Relaxed structures from a DFT study of the etch step (*Si)(*SiH)SiF2 + HF(g) + NH3(g) → (*SiH)SiF3 + *SiH + NH3(g) (HF breaking the Si-Si back bond, with NH3 as the proton's relay; once the site has reacted with 1 HF) on Si(110), with one H on each top Si atom

They can include metastable forms, forms that only their symmetry keeps from distorting, and reference structures, such as a clean host or a free molecule. Many lattices were held, and may come from another functional. Learned potentials proposed many of the starting structures, and made any amorphous part.

A slab (3 F, 28 H, 1 N and 60 Si atoms), relaxed in r2SCAN+rVV10 with the first 24 atoms held:
92
Lattice="11.531 0 0 0 10.8715 0 0 0 27.5" pbc="T T F"
H 0 0.874 6
H 3.844 0.874 6
H 7.687 0.874 6
H 1.922 3.203 6
H 5.766 3.203 6
H 9.609 3.203 6
H 0 6.309 6
H 3.844 6.309 6
H 7.687 6.309 6
H 1.922 8.639 6
H 5.766 8.639 6
H 9.609 8.639 6
Si 0 0 7.214
Si 3.844 0 7.214
Si 7.687 0 7.214
Si 1.922 4.077 7.214
Si 5.766 4.077 7.214
Si 9.609 4.077 7.214
Si 0 5.436 7.214
Si 3.844 5.436 7.214
Si 7.687 5.436 7.214
Si 1.922 9.513 7.214
Si 5.766 9.513 7.214
Si 9.609 9.513 7.214
Si 3.852 1.363 9.123
Si 7.685 1.361 9.134
Si 11.516 1.373 9.114
Si 1.923 2.707 9.118
Si 5.765 2.727 9.149
Si 9.599 2.724 9.126
Si 0.003 6.792 9.122
Si 3.85 6.796 9.119
Si 7.687 6.786 9.133
Si 9.61 8.146 9.121
Si 1.923 8.155 9.123
Si 5.773 8.154 9.124
Si 3.86 0.013 11.043
Si 11.506 0.031 11.031
Si 1.927 4.059 11.033
Si 0.006 5.409 11.022
Si 3.838 5.427 11.028
Si 7.684 5.415 11.048
Si 5.783 9.523 11.035
Si 9.61 9.502 11.035
Si 1.903 9.58 10.992
Si 7.705 0.004 11.059
Si 5.767 4.064 11.104
Si 9.606 4.061 11.059
Si 3.762 6.92 12.831
Si 0.013 6.791 12.907
Si 5.759 8.142 12.929
Si 9.599 8.088 12.915
Si 1.858 8.241 12.886
Si 3.869 1.348 12.983
Si 7.721 1.314 13.019
Si 0.002 1.37 12.969
Si 1.946 2.705 12.958
Si 5.801 2.691 13.045
Si 9.615 2.732 13.006
Si 7.658 6.741 12.974
H 5.071 5.107 14.541
Si 1.969 4.108 14.836
Si 0.066 5.465 14.832
Si 3.693 5.666 14.76
Si 9.66 9.41 14.824
Si 1.918 9.524 14.848
Si 9.689 4.133 14.906
Si 5.768 9.459 14.86
Si 7.739 10.717 14.882
Si 3.863 10.829 14.873
Si 11.518 10.841 14.853
Si 7.767 5.478 14.969
Si 6.211 3.724 15.16
F 7.164 2.597 15.84
H 0.095 6.347 16.037
H 3.79 6.46 16.014
H 9.707 8.544 16.042
H 1.9 8.606 16.027
H 3.87 0.822 16.094
H 11.47 0.82 16.082
H 2.019 3.31 16.095
H 9.773 3.28 16.124
H 7.793 6.461 16.082
H 5.736 8.568 16.06
H 7.832 0.503 16.211
F 5.025 3.596 16.259
F 7.356 4.633 17.834
H 7.072 1.678 18.177
H 5.586 2.35 18.187
H 7.052 3.758 18.206
N 6.504 2.394 18.619
H 6.41 2.173 19.603

A slab (3 F, 28 H, 1 N and 60 Si atoms), relaxed in r2SCAN+rVV10 with the first 24 atoms held:
92
Lattice="11.531 0 0 0 10.8715 0 0 0 27.5" pbc="T T F"
H 0 0.874 6
H 3.844 0.874 6
H 7.687 0.874 6
H 1.922 3.203 6
H 5.766 3.203 6
H 9.609 3.203 6
H 0 6.309 6
H 3.844 6.309 6
H 7.687 6.309 6
H 1.922 8.639 6
H 5.766 8.639 6
H 9.609 8.639 6
Si 0 0 7.214
Si 3.844 0 7.214
Si 7.687 0 7.214
Si 1.922 4.077 7.214
Si 5.766 4.077 7.214
Si 9.609 4.077 7.214
Si 0 5.436 7.214
Si 3.844 5.436 7.214
Si 7.687 5.436 7.214
Si 1.922 9.513 7.214
Si 5.766 9.513 7.214
Si 9.609 9.513 7.214
Si 3.852 1.36 9.129
Si 7.681 1.357 9.136
Si 11.521 1.369 9.115
Si 1.925 2.707 9.121
Si 5.765 2.723 9.142
Si 9.599 2.717 9.123
Si 0.002 6.794 9.123
Si 3.849 6.793 9.125
Si 7.688 6.793 9.127
Si 1.926 8.156 9.123
Si 5.769 8.156 9.126
Si 9.609 8.153 9.123
Si 11.516 0.022 11.032
Si 1.929 4.056 11.041
Si 9.601 4.058 11.049
Si 0.002 5.401 11.017
Si 3.849 5.41 11.025
Si 7.681 5.416 11.031
Si 5.772 9.527 11.037
Si 9.602 9.518 11.035
Si 1.916 9.568 11.003
Si 3.858 0.028 11.068
Si 7.69 0.017 11.075
Si 5.775 4.05 11.093
Si -0.001 6.783 12.898
Si 3.788 6.862 12.86
Si 5.758 8.131 12.922
Si 9.596 8.099 12.905
Si 1.871 8.193 12.879
Si 0.007 1.371 12.96
Si 3.912 1.393 12.999
Si 7.674 1.362 13.021
Si 1.955 2.703 12.972
Si 9.609 2.714 12.987
Si 7.662 6.746 12.954
Si 5.805 2.813 13.111
Si 0.022 5.458 14.822
Si 9.642 9.426 14.815
Si 1.897 9.498 14.82
Si 3.839 10.799 14.845
Si 11.514 10.839 14.836
Si 1.92 4.099 14.857
Si 9.649 4.124 14.866
Si 7.729 5.465 14.922
Si 3.586 5.718 14.866
Si 5.758 9.448 14.85
Si 7.716 10.733 14.863
H 5.01 5.253 15.07
Si 6.076 3.803 15.404
F 4.667 2.965 15.781
F 7.111 2.599 15.877
H 0.043 6.343 16.029
H 7.892 6.444 16.045
H 3.399 6.65 16.014
H 1.875 8.62 16.029
H 9.679 8.569 16.04
H 3.78 0.676 16.149
H 11.49 0.803 16.077
H 1.925 3.303 16.12
H 9.728 3.279 16.097
H 5.736 8.561 16.057
H 7.801 0.48 16.223
F 6.008 4.381 17.05
H 4.873 1.648 17.418
H 6.513 1.525 17.52
H 5.778 2.97 17.86
N 5.687 1.926 17.981
H 5.603 1.629 18.947

A slab (3 F, 28 H, 1 N and 60 Si atoms), relaxed in r2SCAN+rVV10 with the first 24 atoms held:
92
Lattice="11.531 0 0 0 10.8715 0 0 0 27.5" pbc="T T F"
H 0 0.874 6
H 3.844 0.874 6
H 7.687 0.874 6
H 1.922 3.203 6
H 5.766 3.203 6
H 9.609 3.203 6
H 0 6.309 6
H 3.844 6.309 6
H 7.687 6.309 6
H 1.922 8.639 6
H 5.766 8.639 6
H 9.609 8.639 6
Si 0 0 7.214
Si 3.844 0 7.214
Si 7.687 0 7.214
Si 1.922 4.077 7.214
Si 5.766 4.077 7.214
Si 9.609 4.077 7.214
Si 0 5.436 7.214
Si 3.844 5.436 7.214
Si 7.687 5.436 7.214
Si 1.922 9.513 7.214
Si 5.766 9.513 7.214
Si 9.609 9.513 7.214
Si 3.852 1.36 9.129
Si 7.682 1.357 9.136
Si 11.521 1.369 9.116
Si 1.925 2.707 9.121
Si 5.765 2.723 9.141
Si 9.599 2.717 9.123
Si 0.002 6.794 9.123
Si 3.849 6.793 9.125
Si 7.688 6.793 9.127
Si 1.926 8.156 9.123
Si 5.769 8.156 9.126
Si 9.609 8.153 9.122
Si 11.516 0.021 11.032
Si 1.93 4.056 11.041
Si 9.601 4.058 11.05
Si 0.003 5.401 11.017
Si 3.849 5.41 11.026
Si 7.681 5.416 11.031
Si 5.772 9.527 11.037
Si 9.603 9.517 11.034
Si 1.916 9.567 11.003
Si 3.859 0.028 11.067
Si 7.691 0.016 11.074
Si 5.775 4.051 11.092
Si 0.001 6.782 12.898
Si 3.79 6.86 12.863
Si 5.758 8.131 12.922
Si 9.597 8.097 12.904
Si 1.873 8.193 12.88
Si 0.007 1.373 12.959
Si 3.913 1.395 12.997
Si 7.675 1.362 13.02
Si 1.955 2.704 12.971
Si 9.609 2.716 12.988
Si 7.662 6.746 12.954
Si 5.806 2.815 13.109
Si 0.023 5.458 14.822
Si 9.646 9.423 14.813
Si 1.897 9.5 14.821
Si 3.84 10.801 14.842
Si 11.514 10.841 14.834
Si 1.921 4.099 14.858
Si 9.648 4.126 14.867
Si 7.73 5.468 14.923
Si 3.585 5.721 14.871
Si 5.758 9.448 14.851
Si 7.719 10.729 14.86
H 5.008 5.265 15.096
Si 6.085 3.801 15.407
F 4.672 2.969 15.78
F 7.119 2.589 15.857
H 0.045 6.343 16.028
H 7.892 6.447 16.046
H 3.376 6.661 16.008
H 1.876 8.626 16.032
H 9.687 8.564 16.037
H 3.78 0.68 16.145
H 11.487 0.804 16.077
H 1.924 3.302 16.12
H 9.727 3.283 16.099
H 5.734 8.563 16.059
H 7.806 0.474 16.222
F 6.032 4.359 17.055
H 4.914 1.621 17.353
H 6.548 1.477 17.514
H 5.811 2.923 17.858
N 5.711 1.88 17.951
H 5.588 1.562 18.906

A slab (3 F, 28 H, 1 N and 60 Si atoms), relaxed in r2SCAN+rVV10 with the first 24 atoms held:
92
Lattice="11.531 0 0 0 10.8715 0 0 0 27.5" pbc="T T F"
H 0 0.874 6
H 3.844 0.874 6
H 7.687 0.874 6
H 1.922 3.203 6
H 5.766 3.203 6
H 9.609 3.203 6
H 0 6.309 6
H 3.844 6.309 6
H 7.687 6.309 6
H 1.922 8.639 6
H 5.766 8.639 6
H 9.609 8.639 6
Si 0 0 7.214
Si 3.844 0 7.214
Si 7.687 0 7.214
Si 1.922 4.077 7.214
Si 5.766 4.077 7.214
Si 9.609 4.077 7.214
Si 0 5.436 7.214
Si 3.844 5.436 7.214
Si 7.687 5.436 7.214
Si 1.922 9.513 7.214
Si 5.766 9.513 7.214
Si 9.609 9.513 7.214
Si 3.853 1.363 9.119
Si 7.677 1.363 9.118
Si 11.526 1.371 9.119
Si 1.928 2.716 9.125
Si 5.764 2.736 9.148
Si 9.599 2.721 9.125
Si 0.003 6.798 9.122
Si 3.851 6.79 9.129
Si 7.686 6.786 9.141
Si 5.769 8.147 9.121
Si 9.609 8.148 9.126
Si 1.928 8.15 9.123
Si -0.001 0.006 11.028
Si 3.855 0.015 11.042
Si 7.692 0.007 11.034
Si 1.934 4.091 11.034
Si 9.601 4.09 11.038
Si 0 5.427 11.028
Si 3.876 5.419 11.04
Si 1.923 9.535 11.021
Si 5.772 9.524 11.023
Si 9.61 9.513 11.038
Si 5.762 4.007 11.137
Si 7.649 5.409 11.058
Si 0.025 1.394 12.923
Si 3.966 1.447 12.904
Si 7.606 1.436 12.893
Si 1.981 2.709 12.929
Si 9.594 2.696 12.925
Si 3.818 6.826 12.925
Si 9.598 8.13 12.947
Si 1.887 8.157 12.917
Si 7.637 6.799 12.966
Si 11.52 6.765 12.956
Si 5.738 8.182 12.957
Si 5.799 2.911 13.24
Si 3.803 0 14.739
Si 7.723 0 14.735
Si 0.007 0.029 14.818
Si 9.665 4.026 14.846
Si 1.994 4.063 14.841
Si 1.895 9.523 14.817
Si 9.638 9.538 14.825
Si 0.052 5.366 14.852
Si 3.685 5.668 14.943
Si 5.762 9.575 14.855
Si 8.045 5.705 15.013
H 5.016 5.114 15.284
H 8.815 6.762 15.759
H 3.681 0.859 15.987
H 7.825 0.863 15.983
H 3.316 6.636 16.019
H 0.004 0.869 16.058
H 2.003 3.216 16.077
H 9.62 3.178 16.08
H 0.025 6.221 16.08
H 1.914 8.707 16.068
H 5.768 8.741 16.098
H 9.637 8.768 16.104
H 6.582 1.043 16.875
H 4.904 1.095 16.888
Si 6.843 5.368 16.957
F 5.95 4.047 17.247
N 5.756 1.358 17.43
H 5.8 2.384 17.507
F 5.928 6.55 17.486
F 7.963 5.2 18.082
H 5.75 0.913 18.343

A slab (3 F, 28 H, 1 N and 60 Si atoms), relaxed in r2SCAN+rVV10 with the first 24 atoms held:
92
Lattice="11.531 0 0 0 10.8715 0 0 0 27.5" pbc="T T F"
H 0 0.874 6
H 3.844 0.874 6
H 7.687 0.874 6
H 1.922 3.203 6
H 5.766 3.203 6
H 9.609 3.203 6
H 0 6.309 6
H 3.844 6.309 6
H 7.687 6.309 6
H 1.922 8.639 6
H 5.766 8.639 6
H 9.609 8.639 6
Si 0 0 7.214
Si 3.844 0 7.214
Si 7.687 0 7.214
Si 1.922 4.077 7.214
Si 5.766 4.077 7.214
Si 9.609 4.077 7.214
Si 0 5.436 7.214
Si 3.844 5.436 7.214
Si 7.687 5.436 7.214
Si 1.922 9.513 7.214
Si 5.766 9.513 7.214
Si 9.609 9.513 7.214
Si 3.85 1.361 9.123
Si 7.681 1.361 9.12
Si 11.529 1.372 9.118
Si 1.927 2.719 9.124
Si 5.765 2.731 9.141
Si 9.6 2.72 9.126
Si -0.001 6.793 9.125
Si 3.847 6.793 9.127
Si 7.687 6.788 9.143
Si 1.921 8.148 9.12
Si 5.769 8.146 9.119
Si 9.61 8.149 9.127
Si 0.006 0.012 11.028
Si 7.696 0 11.033
Si 1.931 4.091 11.034
Si 9.599 4.086 11.042
Si 3.865 5.427 11.039
Si 11.525 5.429 11.04
Si 1.917 9.517 11.026
Si 5.774 9.518 11.02
Si 9.622 9.52 11.035
Si 3.848 10.864 11.035
Si 5.758 4.033 11.105
Si 7.659 5.419 11.068
Si 0.019 1.397 12.929
Si 3.93 1.389 12.914
Si 7.614 1.406 12.906
Si 1.982 2.701 12.922
Si 9.584 2.695 12.931
Si 3.835 6.821 12.931
Si 1.886 8.137 12.925
Si 7.654 6.832 12.962
Si 11.512 6.759 12.976
Si 5.742 8.188 12.956
Si 9.607 8.168 12.96
Si 5.776 2.85 13.136
Si 0.006 0.038 14.825
Si 7.68 0.03 14.798
Si 2.026 4.054 14.832
Si 1.873 9.502 14.819
Si 9.613 9.586 14.847
Si 3.784 10.833 14.78
Si 9.67 4.013 14.863
Si 0.072 5.339 14.869
Si 5.753 9.563 14.856
Si 3.718 5.663 14.955
Si 8.185 5.824 15.028
H 5.575 2.902 15.29
H 5.042 5.119 15.365
H 9.166 6.841 15.523
H 3.675 0.759 16.047
H 7.683 0.895 16.032
H 3.313 6.625 16.019
H 0.036 0.889 16.056
H 2.067 3.192 16.064
H 9.595 3.166 16.093
H 0.059 6.182 16.103
H 1.87 8.679 16.065
H 5.767 8.706 16.077
H 9.636 8.808 16.12
N 5.403 2.629 16.34
H 5.689 1.657 16.46
H 4.404 2.711 16.53
H 5.949 3.242 16.956
Si 7.208 5.876 17.138
F 5.868 6.664 17.435
F 6.92 4.416 17.768
F 8.287 6.479 18.128

A slab (3 F, 28 H, 1 N and 60 Si atoms), relaxed in r2SCAN+rVV10 with the first 24 atoms held:
92
Lattice="11.531 0 0 0 10.8715 0 0 0 27.5" pbc="T T F"
H 0 0.874 6
H 3.844 0.874 6
H 7.687 0.874 6
H 1.922 3.203 6
H 5.766 3.203 6
H 9.609 3.203 6
H 0 6.309 6
H 3.844 6.309 6
H 7.687 6.309 6
H 1.922 8.639 6
H 5.766 8.639 6
H 9.609 8.639 6
Si 0 0 7.214
Si 3.844 0 7.214
Si 7.687 0 7.214
Si 1.922 4.077 7.214
Si 5.766 4.077 7.214
Si 9.609 4.077 7.214
Si 0 5.436 7.214
Si 3.844 5.436 7.214
Si 7.687 5.436 7.214
Si 1.922 9.513 7.214
Si 5.766 9.513 7.214
Si 9.609 9.513 7.214
Si 3.843 1.359 9.124
Si 7.689 1.359 9.123
Si 11.523 1.364 9.121
Si 1.919 2.716 9.124
Si 5.766 2.716 9.121
Si 9.604 2.724 9.125
Si 3.845 6.797 9.122
Si 7.688 6.789 9.148
Si 11.53 6.792 9.125
Si 1.919 8.15 9.122
Si 5.769 8.147 9.121
Si 9.611 8.149 9.127
Si 11.525 0.007 11.035
Si 1.92 4.085 11.032
Si 5.764 4.086 11.031
Si 9.604 4.084 11.041
Si 3.839 5.441 11.039
Si 11.527 5.44 11.048
Si 1.907 9.52 11.028
Si 5.773 9.5 11.038
Si 7.698 10.847 11.022
Si 3.846 10.853 11.027
Si 7.682 5.44 11.092
Si 9.618 9.493 11.052
Si 3.84 1.341 12.936
Si 7.709 1.326 12.932
Si 0.015 1.382 12.941
Si 1.946 2.726 12.941
Si 5.784 2.651 12.882
Si 9.608 2.711 12.939
Si 3.812 6.833 12.93
Si 1.89 8.178 12.948
Si 7.649 6.774 13.049
Si 11.519 6.784 12.978
Si 9.587 8.137 12.983
Si 5.749 8.159 12.969
H 5.825 3.495 14.114
Si 0.002 0.032 14.847
Si 9.642 4.056 14.849
Si 7.687 10.841 14.845
Si 3.836 0.001 14.856
Si 1.978 4.071 14.858
Si 0.041 5.374 14.863
Si 3.707 5.636 14.927
Si 1.905 9.544 14.863
Si 5.748 9.526 14.874
Si 9.632 9.544 14.871
H 5.037 5.028 15.157
Si 8.015 5.722 15.156
H 8.925 6.767 15.72
H 9.67 3.146 16.042
H 3.434 6.599 16.027
H 7.689 0.849 16.057
H -0.001 0.903 16.062
H 3.844 0.901 16.053
H 6.042 3.127 16.104
H 1.991 3.202 16.073
H 0.024 6.224 16.09
H 1.885 8.684 16.082
H 5.738 8.664 16.087
H 9.673 8.749 16.13
H 7.577 2.94 16.662
N 6.674 3.363 16.867
Si 6.811 5.397 17.197
F 6.812 7.003 17.471
H 6.311 2.928 17.714
F 5.282 5.194 17.667
F 7.861 4.981 18.34

A slab (3 F, 28 H, 1 N and 60 Si atoms), relaxed in r2SCAN+rVV10 with the first 24 atoms held:
92
Lattice="11.531 0 0 0 10.8715 0 0 0 27.5" pbc="T T F"
H 0 0.874 6
H 3.844 0.874 6
H 7.687 0.874 6
H 1.922 3.203 6
H 5.766 3.203 6
H 9.609 3.203 6
H 0 6.309 6
H 3.844 6.309 6
H 7.687 6.309 6
H 1.922 8.639 6
H 5.766 8.639 6
H 9.609 8.639 6
Si 0 0 7.214
Si 3.844 0 7.214
Si 7.687 0 7.214
Si 1.922 4.077 7.214
Si 5.766 4.077 7.214
Si 9.609 4.077 7.214
Si 0 5.436 7.214
Si 3.844 5.436 7.214
Si 7.687 5.436 7.214
Si 1.922 9.513 7.214
Si 5.766 9.513 7.214
Si 9.609 9.513 7.214
Si 3.852 1.364 9.123
Si 7.685 1.361 9.133
Si 11.515 1.375 9.113
Si 1.923 2.708 9.119
Si 9.598 2.724 9.122
Si 0.004 6.791 9.12
Si 3.851 6.792 9.121
Si 7.685 6.786 9.135
Si 9.611 8.144 9.119
Si 1.924 8.153 9.122
Si 5.772 8.154 9.125
Si 5.765 2.729 9.154
Si 3.857 0.011 11.041
Si 11.507 0.032 11.03
Si 1.927 4.061 11.035
Si 0.007 5.412 11.021
Si 3.838 5.43 11.035
Si 5.783 9.525 11.033
Si 9.613 9.498 11.033
Si 1.9 9.578 10.99
Si 5.767 4.061 11.118
Si 9.608 4.063 11.051
Si 7.684 5.415 11.054
Si 7.71 10.87 11.051
Si 3.755 6.934 12.831
Si 0.011 6.783 12.913
Si 9.603 8.092 12.918
Si 1.848 8.246 12.888
Si 5.754 8.152 12.932
Si 3.857 1.341 12.984
Si 7.738 1.303 13.012
Si 0.002 1.367 12.972
Si 1.942 2.711 12.963
Si 5.807 2.654 13.044
Si 9.62 2.739 12.996
Si 7.656 6.754 12.975
H 5.016 4.98 14.354
Si 3.712 5.634 14.727
Si 1.957 4.112 14.845
Si 9.66 9.406 14.835
Si 9.691 4.136 14.901
Si 0.06 5.476 14.856
Si 7.754 5.461 14.948
Si 1.915 9.521 14.856
Si 5.766 9.471 14.863
Si 7.744 10.72 14.883
Si 3.856 10.832 14.881
Si 11.516 10.84 14.862
Si 6.184 3.719 15.136
F 7.122 2.637 15.927
H 0.095 6.376 16.042
H 3.953 6.375 15.992
H 9.704 8.53 16.044
H 1.902 8.59 16.025
H 3.863 0.835 16.093
H 11.465 0.822 16.089
H 9.768 3.215 16.067
H 2.033 3.306 16.097
H 7.72 6.377 16.122
H 5.738 8.574 16.058
H 7.83 0.538 16.195
F 5.031 3.719 16.276
H 7.935 2.895 17.807
F 9.69 5.367 17.807
H 9.206 4.569 18.138
N 8.45 3.284 18.593
H 9.108 2.577 18.904
H 7.792 3.441 19.348

A slab (3 F, 28 H, 1 N and 60 Si atoms), relaxed in r2SCAN+rVV10 with the first 24 atoms held:
92
Lattice="11.531 0 0 0 10.8715 0 0 0 27.5" pbc="T T F"
H 0 0.874 6
H 3.844 0.874 6
H 7.687 0.874 6
H 1.922 3.203 6
H 5.766 3.203 6
H 9.609 3.203 6
H 0 6.309 6
H 3.844 6.309 6
H 7.687 6.309 6
H 1.922 8.639 6
H 5.766 8.639 6
H 9.609 8.639 6
Si 0 0 7.214
Si 3.844 0 7.214
Si 7.687 0 7.214
Si 1.922 4.077 7.214
Si 5.766 4.077 7.214
Si 9.609 4.077 7.214
Si 0 5.436 7.214
Si 3.844 5.436 7.214
Si 7.687 5.436 7.214
Si 1.922 9.513 7.214
Si 5.766 9.513 7.214
Si 9.609 9.513 7.214
Si 3.852 1.364 9.123
Si 7.685 1.361 9.134
Si 11.515 1.374 9.114
Si 1.923 2.708 9.119
Si 5.765 2.727 9.149
Si 9.599 2.725 9.126
Si 0.004 6.79 9.122
Si 3.851 6.794 9.121
Si 7.687 6.786 9.134
Si 9.611 8.144 9.118
Si 1.924 8.154 9.123
Si 5.772 8.154 9.125
Si 3.859 0.014 11.043
Si 11.506 0.032 11.031
Si 1.928 4.061 11.034
Si 0.007 5.41 11.024
Si 3.839 5.429 11.034
Si 7.685 5.415 11.05
Si 5.782 9.524 11.034
Si 9.612 9.498 11.032
Si 1.902 9.58 10.991
Si 5.768 4.063 11.106
Si 9.607 4.06 11.061
Si 7.709 10.87 11.053
Si 3.758 6.928 12.834
Si 0.011 6.789 12.91
Si 5.758 8.145 12.929
Si 9.597 8.087 12.914
Si 1.853 8.246 12.887
Si 7.729 1.303 13.014
Si 0.005 1.368 12.972
Si 3.867 1.35 12.984
Si 1.945 2.71 12.961
Si 5.812 2.675 13.037
Si 9.616 2.731 13.009
Si 7.655 6.741 12.977
H 5.023 5.005 14.409
Si 3.703 5.642 14.741
Si 1.955 4.111 14.841
Si 0.052 5.466 14.838
Si 9.663 9.407 14.825
Si 9.673 4.135 14.91
Si 1.921 9.525 14.852
Si 5.768 9.461 14.86
Si 7.743 10.713 14.883
Si 3.865 10.832 14.875
Si 11.52 10.841 14.858
Si 7.746 5.476 14.972
Si 6.199 3.714 15.147
F 7.137 2.585 15.843
H 0.083 6.354 16.04
H 3.906 6.39 16.01
H 9.71 8.538 16.04
H 1.912 8.596 16.024
H 3.875 0.827 16.095
H 11.47 0.822 16.085
H 2.019 3.306 16.095
H 9.754 3.277 16.125
H 7.76 6.449 16.094
H 5.732 8.569 16.059
H 7.84 0.505 16.209
F 5.001 3.612 16.235
F 7.309 4.603 17.853
H 6.729 1.71 18.034
H 6.938 3.751 18.217
H 5.324 2.469 18.353
N 6.301 2.417 18.623
H 6.353 2.111 19.587

A slab (3 F, 28 H, 1 N and 60 Si atoms), relaxed in r2SCAN+rVV10 with the first 24 atoms held:
92
Lattice="11.531 0 0 0 10.8715 0 0 0 27.5" pbc="T T F"
H 0 0.874 6
H 3.844 0.874 6
H 7.687 0.874 6
H 1.922 3.203 6
H 5.766 3.203 6
H 9.609 3.203 6
H 0 6.309 6
H 3.844 6.309 6
H 7.687 6.309 6
H 1.922 8.639 6
H 5.766 8.639 6
H 9.609 8.639 6
Si 0 0 7.214
Si 3.844 0 7.214
Si 7.687 0 7.214
Si 1.922 4.077 7.214
Si 5.766 4.077 7.214
Si 9.609 4.077 7.214
Si 0 5.436 7.214
Si 3.844 5.436 7.214
Si 7.687 5.436 7.214
Si 1.922 9.513 7.214
Si 5.766 9.513 7.214
Si 9.609 9.513 7.214
Si 3.851 1.364 9.123
Si 7.685 1.361 9.133
Si 11.515 1.374 9.114
Si 1.922 2.708 9.119
Si 5.764 2.727 9.15
Si 9.599 2.725 9.126
Si 0.004 6.791 9.122
Si 3.85 6.793 9.121
Si 7.687 6.787 9.133
Si 9.612 8.144 9.118
Si 1.924 8.155 9.123
Si 5.772 8.154 9.124
Si 3.858 0.014 11.043
Si 11.506 0.033 11.031
Si 1.928 4.061 11.034
Si 0.006 5.41 11.023
Si 3.838 5.43 11.034
Si 7.685 5.416 11.048
Si 5.781 9.524 11.033
Si 9.612 9.498 11.031
Si 1.901 9.58 10.992
Si 5.768 4.063 11.106
Si 9.606 4.061 11.06
Si 7.709 10.87 11.052
Si 3.758 6.929 12.835
Si 0.011 6.79 12.909
Si 5.758 8.146 12.928
Si 9.597 8.087 12.912
Si 1.853 8.246 12.888
Si 7.729 1.302 13.012
Si 0.004 1.369 12.973
Si 3.867 1.351 12.983
Si 1.944 2.711 12.962
Si 5.812 2.674 13.037
Si 9.615 2.732 13.008
Si 7.654 6.742 12.975
H 5.013 4.988 14.395
Si 3.705 5.64 14.74
Si 1.954 4.112 14.843
Si 0.051 5.467 14.838
Si 9.662 9.406 14.824
Si 9.672 4.137 14.909
Si 1.92 9.526 14.853
Si 5.767 9.462 14.86
Si 7.743 10.713 14.881
Si 3.864 10.833 14.874
Si 11.518 10.841 14.859
Si 7.745 5.478 14.97
Si 6.201 3.714 15.144
F 7.141 2.587 15.84
H 0.081 6.355 16.04
H 3.921 6.385 16.008
H 9.709 8.537 16.039
H 1.913 8.597 16.025
H 3.874 0.829 16.094
H 11.462 0.819 16.088
H 2.019 3.307 16.097
H 9.752 3.278 16.124
H 7.757 6.45 16.093
H 5.731 8.569 16.058
H 7.842 0.507 16.205
F 5.008 3.616 16.24
F 7.335 4.609 17.865
H 6.91 1.678 18.091
H 5.449 2.386 18.229
H 6.987 3.743 18.218
N 6.393 2.383 18.604
H 6.352 2.11 19.579

A slab (3 F, 25 H and 60 Si atoms), relaxed in r2SCAN+rVV10 with the first 24 atoms held:
88
Lattice="11.531 0 0 0 10.8715 0 0 0 27.5" pbc="T T F"
H 0 0.874 6
H 3.844 0.874 6
H 7.687 0.874 6
H 1.922 3.203 6
H 5.766 3.203 6
H 9.609 3.203 6
H 0 6.309 6
H 3.844 6.309 6
H 7.687 6.309 6
H 1.922 8.639 6
H 5.766 8.639 6
H 9.609 8.639 6
Si 0 0 7.214
Si 3.844 0 7.214
Si 7.687 0 7.214
Si 1.922 4.077 7.214
Si 5.766 4.077 7.214
Si 9.609 4.077 7.214
Si 0 5.436 7.214
Si 3.844 5.436 7.214
Si 7.687 5.436 7.214
Si 1.922 9.513 7.214
Si 5.766 9.513 7.214
Si 9.609 9.513 7.214
Si 3.844 1.359 9.125
Si 7.689 1.359 9.124
Si 11.524 1.365 9.122
Si 1.92 2.717 9.126
Si 5.765 2.717 9.122
Si 9.604 2.723 9.125
Si 0.001 6.793 9.125
Si 3.845 6.797 9.123
Si 7.688 6.791 9.142
Si 5.768 8.149 9.122
Si 9.612 8.149 9.127
Si 1.92 8.152 9.122
Si 11.526 0.008 11.037
Si 1.924 4.084 11.037
Si 5.762 4.078 11.037
Si 9.609 4.084 11.042
Si 0 5.441 11.047
Si 3.842 5.441 11.04
Si 1.911 9.526 11.026
Si 5.774 9.507 11.036
Si 3.848 10.86 11.034
Si 7.7 10.855 11.028
Si 7.682 5.432 11.075
Si 9.616 9.496 11.052
Si 7.706 1.333 12.94
Si 0.018 1.38 12.945
Si 1.954 2.719 12.944
Si 5.787 2.667 12.906
Si 9.612 2.711 12.942
Si 3.81 6.84 12.927
Si 1.89 8.187 12.945
Si 3.854 1.338 12.953
Si 7.644 6.785 13.012
Si 11.524 6.79 12.974
Si 9.59 8.145 12.988
Si 5.746 8.17 12.971
H 5.833 3.503 14.137
Si 0.007 0.029 14.852
Si 7.688 0.003 14.871
Si 9.683 4.046 14.859
Si 1.986 4.067 14.857
Si 0.061 5.384 14.859
Si 3.693 5.648 14.924
Si 1.912 9.542 14.866
Si 5.766 9.53 14.882
Si 9.623 9.558 14.875
Si 3.844 10.868 14.879
Si 8.028 5.688 15.077
H 5.022 5.05 15.17
H 8.751 6.747 15.849
H 3.402 6.604 16.026
H 0.004 0.901 16.066
H 3.849 0.89 16.076
H 7.674 0.904 16.062
H 1.994 3.211 16.08
H 9.67 3.17 16.067
H 0.037 6.235 16.086
H 5.774 8.638 16.081
H 1.881 8.672 16.078
H 9.671 8.744 16.124
F 6.095 3.489 16.741
Si 6.794 4.905 16.883
F 5.743 5.895 17.533
F 7.911 4.7 17.991
